Relaxed structures: Cmc21 Gd3GaO6(110) on Ia-3 Y2O3(110)

2 cells of Gd3GaO6(110) on 1 of Y2O3(110), with [1-1-2] along [1-1-1]; the film is strained by +4.8% and −2.9% in the plane and −0.9% along its normal. The learned potential PET-MAD placed the film on the substrate, for up to three pairs of terminations. DFT then relaxed up to 6 Å on each side of the interface, with the rest of the substrate held and the rest of the film rigid, and the same atoms of each slab alone.

The interface (12 Ga, 36 Gd, 132 O and 40 Y atoms), relaxed in r2SCAN+rVV10:
220
Lattice="9.167 0 0 -3.0557 8.6428 0 0 0 51.84" pbc="T T F"
O 5.155 0.825 6.802
Y 1.737 5.123 6.849
O 5.423 8.007 6.815
O 3.927 5.138 6.889
Y 4.38 2.929 7.05
O -0.431 5.522 7.011
O 2.05 3.072 7.135
Y -1.753 7.263 7.063
Y 7.308 1.183 7.223
O 6.492 3.27 7.197
Y 4.395 6.605 8.427
O -0.757 8.548 8.428
O 2.039 6.404 8.558
O -0.489 2.272 8.712
Y -1.496 4.283 8.678
Y 1.501 8.625 8.745
O 6.604 6.33 8.834
Y 1.686 2.013 9.03
O 6.793 0.095 9.081
O 4.019 2.173 9.073
Y -1.328 7.403 10.444
O 6.594 3.25 10.492
O 4.067 5.609 10.471
O -0.473 5.261 10.575
Y 7.82 1.367 10.655
O 2.052 3.471 10.741
Y 1.728 5.679 10.674
O 0.85 0.788 10.83
O 0.835 7.836 10.817
Y 4.398 3.394 10.895
O 3.917 8.638 12.204
Y 7.441 4.462 12.28
O -2.329 6.713 12.286
O 3.783 1.839 12.442
Y 1.528 2.161 12.524
Y 4.583 6.482 12.524
O -0.727 2.482 12.605
O 5.25 4.326 12.843
O 2.329 6.251 12.762
Y 1.726 8.502 12.767
Y 7.838 0.94 14.152
O 2.194 3.515 14.231
O -0.862 5.123 14.24
O 0.994 0.853 14.313
Y 4.385 2.96 14.395
Y -1.726 7.282 14.395
O 0.473 7.704 14.477
O 5.638 1.08 14.559
Y 1.329 5.542 14.638
O 5.117 7.377 14.55
O 5.385 4.231 15.947
O 8.173 2.119 16.028
Y 1.329 2.301 16.023
O 2.583 6.624 16.185
Y 4.583 0 16.266
O 3.529 2.018 16.348
Y -1.528 4.321 16.266
Y 4.782 6.342 16.509
O -2.061 6.524 16.504
O 0.727 4.412 16.585
Y 4.782 3.101 17.894
O 0.994 1.265 17.982
O 0.473 7.563 17.974
O 5.638 0.939 18.055
Y 7.838 1.361 18.137
Y 1.726 5.683 18.137
O 5.117 7.789 18.22
O 6.973 3.52 18.293
O 3.917 5.128 18.301
Y -1.726 7.703 18.381
Y 4.377 0.14 19.749
O 0.843 4.316 19.681
O 3.767 2.392 19.752
O 6.838 6.169 19.949
Y 1.516 2.159 20.012
Y 4.586 6.486 20.017
O 2.345 6.814 20.051
O 8.425 1.922 20.21
Y -1.333 4.183 20.259
O -0.875 8.63 20.374
Y 1.753 5.282 21.608
O 5.244 0.849 21.683
Y 4.392 2.988 21.845
O 4.083 5.185 21.811
O 5.245 7.794 21.797
Y -1.751 7.257 21.927
O 2.112 3.072 22.003
O 6.591 3.423 22.006
Y 7.451 1.232 22.089
O -0.461 5.43 22.059
O 2.154 6.641 23.22
O -0.332 2.393 23.271
O -0.844 8.61 23.48
Y 4.321 6.637 23.56
Y 1.503 8.635 23.628
Y -1.336 4.257 23.74
Y 1.642 2.006 23.887
O 3.95 2.236 23.978
O 6.88 0.216 24.08
O 6.554 6.174 24.055
O 6.89 2.878 25.456
O 3.446 5.405 25.501
O 0.883 7.571 25.493
Ga 7.652 1.091 25.611
O 0.16 4.787 25.598
Gd -1.463 7.629 25.599
O 0.421 1.005 25.677
Gd 4.657 3.462 25.715
Ga 1.644 5.888 25.89
O 3.823 8.547 26.809
O 3.651 2.219 27.154
O 6.689 6.534 27.216
Gd -1.503 4.295 27.253
Gd 1.559 8.639 27.389
O 5.447 4.281 27.608
O -0.685 8.526 27.578
O 1.986 6.355 27.74
Gd 4.443 6.449 27.727
Gd 1.366 1.879 27.821
O -0.803 2.391 28.07
O -0.629 5.232 29.092
O 5.461 0.971 29.165
Gd 4.411 3.171 29.224
Gd -1.704 7.393 29.199
O 2.089 3.303 29.461
O 5.15 7.645 29.5
O 0.88 0.888 29.74
O 3.851 5.321 29.677
Gd 7.721 1.183 29.82
Gd 1.594 5.46 29.867
O 0.497 7.526 30.428
O 6.553 3.239 30.479
Ga 4.687 0.281 30.698
Ga -1.417 4.592 30.652
O 3.938 1.896 31.22
O -2.174 6.218 31.22
Gd 1.668 2.142 31.371
Gd 4.723 6.463 31.371
O 6.203 0.205 31.727
O 0.092 4.527 31.727
O -0.61 1.784 32.195
O 2.445 6.106 32.195
Gd 5.779 2.5 32.564
Gd -0.332 6.821 32.564
O 1.745 0.218 32.723
O 4.801 4.54 32.723
Ga -0.042 0.39 33.314
Ga 3.014 4.711 33.314
O 2.062 3.154 33.436
O 5.118 7.476 33.436
Gd -0.207 3.548 33.993
Gd 2.849 7.869 33.993
O 4.956 1.319 34.24
O -1.155 5.64 34.24
O 6.804 3.266 34.398
O 0.693 7.587 34.398
Gd 2.763 1.108 34.708
Gd 5.819 5.429 34.708
O 0.309 1.295 34.896
O 3.365 5.617 34.896
O 0.701 4.274 35.949
O 3.756 8.595 35.949
Gd 5.809 2.213 36.136
Gd -0.303 6.534 36.136
O 3.445 2.413 36.441
O 6.501 6.735 36.441
O 2.216 0.02 36.595
O 5.272 4.341 36.595
Gd 9.055 0.193 36.841
Gd 2.944 4.514 36.841
O 7.908 2.243 37.396
O 1.797 6.564 37.396
Ga -0.066 3.639 37.523
Ga 2.989 7.961 37.523
O 5.295 0.937 38.123
O -0.817 5.258 38.123
Gd 3.025 1.182 38.273
Gd 6.08 5.503 38.273
O 1.449 3.567 38.629
O 4.505 7.889 38.629
O 0.747 0.825 39.097
O 3.802 5.146 39.097
Gd 7.136 1.54 39.466
Gd 1.025 5.862 39.466
O 6.158 3.58 39.625
O 0.046 7.902 39.625
Ga 4.371 3.752 40.216
Ga -1.741 8.073 40.216
O 3.448 2.183 40.318
O 6.504 6.505 40.318
Gd 1.138 2.599 40.9
Gd 4.194 6.921 40.9
O 6.326 0.365 41.094
O 0.215 4.686 41.094
O 8.132 2.361 41.302
O 2.021 6.683 41.302
Gd 4.14 0.162 41.551
Gd 7.196 4.483 41.551
O 1.692 0.405 41.726
O 4.748 4.727 41.726
O 2.023 3.422 42.791
O 5.079 7.743 42.791
Gd 7.23 1.268 43.058
O 4.869 1.55 43.12
Gd 1.118 5.589 43.058
O -1.242 5.871 43.12
Gd 4.117 3.68 43.563
Gd -1.994 8.002 43.563
O 6.549 3.492 43.663
O 0.437 7.814 43.663
O 0.191 1.333 44.135
O 3.246 5.655 44.135
Ga 1.311 2.731 44.464
Ga 4.367 7.053 44.464
Gd 4.405 0.564 44.911
O 0.377 4.277 44.893
Gd -1.707 4.885 44.911
O 3.433 8.599 44.893
O 2.997 2.273 45.142
O 6.053 6.594 45.142

The strained slab of Cmc21 Gd3GaO6(110) alone (12 Ga, 36 Gd and 72 O atoms), relaxed in r2SCAN+rVV10:
120
Lattice="9.167 0 0 -3.0557 8.6428 0 0 0 33.6" pbc="T T F"
O 6.788 2.787 6.986
O 0.677 7.108 6.986
O 0.368 1.013 7.207
Gd 4.67 3.53 7.178
O 3.424 5.335 7.207
Gd -1.441 7.851 7.178
Ga 7.778 1.357 7.675
Ga 1.666 5.678 7.675
O 0.744 4.148 8.015
O 3.799 8.469 8.015
O 3.701 2.209 8.498
O 6.757 6.531 8.498
Gd 4.678 0.002 8.587
Gd -1.433 4.324 8.588
O 5.444 4.312 8.984
O -0.667 8.634 8.984
Gd 1.364 2.115 9.097
Gd 4.419 6.437 9.097
O 8.168 2.237 9.36
O 2.057 6.559 9.36
O 5.44 0.903 10.482
O -0.671 5.224 10.482
Gd 4.42 3.146 10.61
Gd -1.692 7.467 10.61
O 2.118 3.324 10.881
O 5.174 7.645 10.881
O 0.823 0.97 11.073
O 3.879 5.292 11.073
Gd 7.709 1.144 11.291
Gd 1.597 5.465 11.291
O 6.546 3.212 11.856
O 0.435 7.533 11.856
Ga 4.669 0.267 12.036
Ga -1.442 4.588 12.036
O 3.92 1.884 12.598
O -2.191 6.205 12.598
Gd 1.651 2.129 12.749
Gd 4.706 6.451 12.749
O 6.186 0.193 13.105
O 0.075 4.514 13.105
O -0.627 1.772 13.573
O 2.428 6.093 13.573
Gd 5.762 2.488 13.942
Gd -0.349 6.809 13.942
O 1.728 0.206 14.101
O 4.784 4.528 14.101
Ga -0.059 0.378 14.692
Ga 2.997 4.699 14.692
O 2.045 3.142 14.814
O 5.101 7.463 14.814
Gd -0.224 3.536 15.371
Gd 2.832 7.857 15.371
O 4.939 1.306 15.618
O -1.172 5.628 15.618
O 6.787 3.254 15.776
O 0.676 7.575 15.776
Gd 2.746 1.096 16.086
Gd 5.802 5.417 16.086
O 0.292 1.283 16.274
O 3.348 5.604 16.274
O 0.684 4.262 17.327
O 3.739 8.583 17.327
Gd 5.791 2.201 17.514
Gd -0.32 6.522 17.514
O 3.428 2.401 17.819
O 6.483 6.722 17.819
O 2.199 0.007 17.973
O 5.255 4.329 17.973
Gd 9.038 0.181 18.219
Gd 2.927 4.502 18.219
O 7.891 2.231 18.774
O 1.78 6.552 18.774
Ga -0.084 3.627 18.901
Ga 2.972 7.948 18.901
O 5.277 0.925 19.501
O -0.834 5.246 19.501
Gd 3.008 1.17 19.651
Gd 6.063 5.491 19.651
O 1.432 3.555 20.008
O 4.488 7.876 20.008
O 0.729 0.813 20.475
O 3.785 5.134 20.475
Gd 7.119 1.528 20.844
Gd 1.008 5.85 20.844
O 6.141 3.568 21.003
O 0.029 7.889 21.003
Ga 4.354 3.739 21.595
Ga -1.758 8.061 21.595
O 3.431 2.171 21.696
O 6.487 6.492 21.696
Gd 1.121 2.587 22.278
Gd 4.177 6.908 22.278
O 6.309 0.352 22.472
O 0.197 4.674 22.472
O 8.115 2.349 22.68
O 2.004 6.67 22.68
Gd 4.123 0.149 22.93
Gd 7.179 4.471 22.93
O 1.675 0.393 23.104
O 4.731 4.714 23.104
O 2.006 3.41 24.169
O 5.061 7.731 24.169
Gd 7.212 1.256 24.436
Gd 1.101 5.577 24.436
O 4.852 1.538 24.498
O -1.259 5.859 24.498
Gd 4.1 3.668 24.941
Gd -2.011 7.99 24.941
O 6.532 3.48 25.042
O 0.42 7.802 25.042
O 0.174 1.321 25.513
O 3.229 5.643 25.513
Ga 1.294 2.719 25.842
Ga 4.35 7.04 25.842
Gd 4.388 0.551 26.289
O 0.36 4.265 26.271
Gd -1.724 4.873 26.289
O 3.416 8.586 26.271
O 2.98 2.261 26.52
O 6.036 6.582 26.52

The interface (12 Ga, 36 Gd, 132 O and 40 Y atoms), relaxed in r2SCAN+rVV10:
220
Lattice="9.167 0 0 -3.0557 8.6428 0 0 0 51.84" pbc="T T F"
O 0.858 4.26 6.737
O 3.828 2.338 6.8
Y 4.315 0.217 6.926
O 6.652 5.924 6.955
O 2.449 6.985 6.998
Y 1.542 2.227 7.105
Y 4.61 6.529 7.132
O 2.268 0.02 7.344
O -0.659 1.963 7.307
Y -1.24 4.171 7.279
Y 1.724 5.346 8.446
O 5.252 0.819 8.745
O 4.039 5.229 8.723
O 5.252 7.834 8.681
Y 4.409 2.998 8.836
Y -1.715 7.266 8.756
O 2.087 3.108 9.023
O 6.603 3.384 8.978
O -0.465 5.402 8.979
Y 7.477 1.26 9.083
O -0.732 8.544 10.393
O 2.057 6.441 10.467
Y 4.379 6.633 10.513
Y 4.58 0.002 10.746
O -0.462 2.312 10.659
Y -1.515 4.332 10.731
O 6.586 6.342 10.794
Y 1.736 2.026 10.963
O 4.054 2.213 10.963
O 6.852 0.077 11.055
O 6.584 3.242 12.432
O 4.05 5.587 12.441
Y -1.329 7.422 12.353
O -0.473 5.26 12.513
Y 7.838 1.361 12.596
Y 1.726 5.683 12.596
O 2.061 3.468 12.678
O 0.862 0.806 12.76
Y 4.385 3.381 12.839
O 0.861 7.841 12.751
O 3.917 8.638 14.148
Y 7.441 4.462 14.224
O -2.329 6.713 14.229
O 3.783 1.839 14.386
Y 1.528 2.161 14.467
O -0.727 2.482 14.549
Y 4.583 6.482 14.467
O 2.329 6.251 14.705
Y 1.726 8.502 14.71
O 5.25 4.326 14.786
Y 7.838 0.94 16.095
O 2.194 3.515 16.174
O -0.862 5.123 16.183
O 0.994 0.853 16.256
Y 4.385 2.96 16.338
Y -1.726 7.282 16.338
O 0.473 7.704 16.421
O 5.638 1.08 16.502
O 5.117 7.377 16.494
Y 1.329 5.542 16.582
O 5.385 4.231 17.89
O 8.173 2.119 17.972
Y 1.329 2.301 17.966
O 2.583 6.624 18.128
Y 4.583 0 18.21
Y -1.528 4.321 18.21
O 3.529 2.018 18.291
O -2.061 6.524 18.447
O 0.727 4.412 18.529
Y 4.782 6.342 18.453
O 1.014 1.244 19.914
Y 4.774 3.106 19.864
O 0.468 7.582 19.94
O 5.637 0.932 20.031
Y 7.836 1.346 20.035
Y 1.72 5.693 20.083
O 5.119 7.787 20.126
O 6.976 3.537 20.235
O 3.878 5.124 20.186
Y -1.74 7.69 20.324
Y 4.364 0.141 21.745
O 0.871 4.327 21.688
O 3.795 2.347 21.75
Y 1.557 2.155 21.924
O 6.859 6.17 21.895
Y 4.553 6.455 21.944
O 8.462 1.935 22.098
O 2.28 6.827 22.067
Y -1.329 4.209 22.178
O -0.88 8.623 22.332
O 3.877 4.919 23.257
O 5.272 7.873 23.473
Y 1.768 5.227 23.58
O 6.592 3.248 23.707
Y 7.431 1.138 23.797
Y -1.839 7.373 23.828
O 5.185 0.753 23.862
Y 4.377 3.022 23.921
O 1.977 2.852 24.026
O -0.539 5.498 24.201
O 2.065 0.13 25.504
O -0.504 2.001 25.468
O 2.487 6.293 25.518
Ga 1.419 1.93 25.624
Gd 7.356 4.039 25.743
Gd 1.256 8.272 25.709
O 5.087 4.362 25.821
Ga 4.236 5.984 26.27
O 5.398 7.381 26.49
O 2.343 3.071 26.719
O 5.136 0.956 27.142
O -0.973 5.28 27.337
Gd 7.684 0.8 27.379
Gd 1.386 5.101 27.365
O 6.865 2.904 27.614
O 0.708 7.269 27.603
Gd 4.5 3.141 27.811
Gd -1.607 7.508 27.828
O 3.585 5.4 27.971
O 0.529 0.932 28.091
O 0.863 4.008 29.194
O 3.899 8.33 29.164
Gd 7.559 4.245 29.28
Gd 1.475 8.566 29.25
O 3.593 2.024 29.558
O 6.607 6.391 29.551
O 5.349 4.047 29.751
O -0.697 8.327 29.78
Gd 1.384 1.788 29.931
Gd 4.426 6.133 29.973
O 8.206 2.197 30.531
O 2.101 6.518 30.521
Ga 7.302 0.631 30.727
Ga 1.191 4.955 30.745
O 5.527 0.797 31.284
O -0.584 5.119 31.284
Gd 4.539 2.856 31.435
Gd -1.572 7.177 31.435
O 1.765 3.546 31.791
O 4.821 7.867 31.791
O 1.061 0.801 32.259
O 4.116 5.122 32.259
Gd -0.54 3.181 32.628
Gd 2.516 7.502 32.628
O 6.378 3.424 32.787
O 0.267 7.745 32.787
Ga 2.565 0.73 33.378
Ga 5.621 5.051 33.378
O 3.716 2.146 33.5
O 6.772 6.468 33.5
Gd 2.588 4.154 34.057
Gd 5.644 8.475 34.057
O 6.411 0.029 34.304
O 0.3 4.351 34.304
O 8.247 1.959 34.462
O 2.136 6.281 34.462
Gd 5.879 2.167 34.772
Gd -0.233 6.489 34.772
O 1.829 0.097 34.96
O 4.884 4.418 34.96
O 2.206 3.057 36.013
O 5.262 7.378 36.013
Gd -0.259 3.249 36.2
Gd 2.796 7.571 36.2
O 4.875 1.09 36.505
O -1.236 5.411 36.505
O 6.722 3.046 36.659
O 0.611 7.367 36.659
Gd 2.727 0.861 36.905
Gd 5.783 5.183 36.905
O 0.412 1.26 37.46
O 3.468 5.581 37.46
Ga 2.549 3.991 37.587
Ga 5.605 8.313 37.587
O 0.772 4.159 38.187
O 3.828 8.481 38.187
Gd 5.896 1.896 38.337
Gd -0.215 6.217 38.337
O 3.122 2.587 38.693
O 6.178 6.908 38.693
O 5.473 4.163 39.161
O -0.638 8.484 39.161
Gd 0.817 2.222 39.53
Gd 3.873 6.543 39.53
O 7.735 2.464 39.689
O 1.624 6.786 39.689
Ga 6.978 4.092 40.28
Ga 0.866 8.413 40.28
O 5.093 1.163 40.382
O -1.018 5.484 40.382
Gd 3.931 3.202 40.964
Gd -2.18 7.524 40.964
O 1.656 3.377 41.158
O 4.711 7.699 41.158
O 0.375 1.009 41.366
O 3.431 5.33 41.366
Gd 7.23 1.185 41.615
Gd 1.118 5.506 41.615
O 6.184 3.411 41.79
O 0.073 7.733 41.79
O 3.45 2.094 42.855
O 6.506 6.415 42.855
Gd 1.105 2.224 43.122
Gd 4.161 6.546 43.122
O 6.164 0.035 43.184
O 0.053 4.356 43.184
Gd 3.905 0.033 43.627
Gd 6.96 4.354 43.627
O 7.948 2.125 43.727
O 1.837 6.446 43.727
O 1.753 0.196 44.199
O 4.809 4.518 44.199
Ga 3.864 2.995 44.528
Ga -2.247 7.317 44.528
Gd 6.939 0.801 44.975
O 2.095 3.36 44.957
Gd 0.828 5.122 44.975
O 5.151 7.682 44.957
O 4.858 1.559 45.206
O -1.253 5.88 45.206
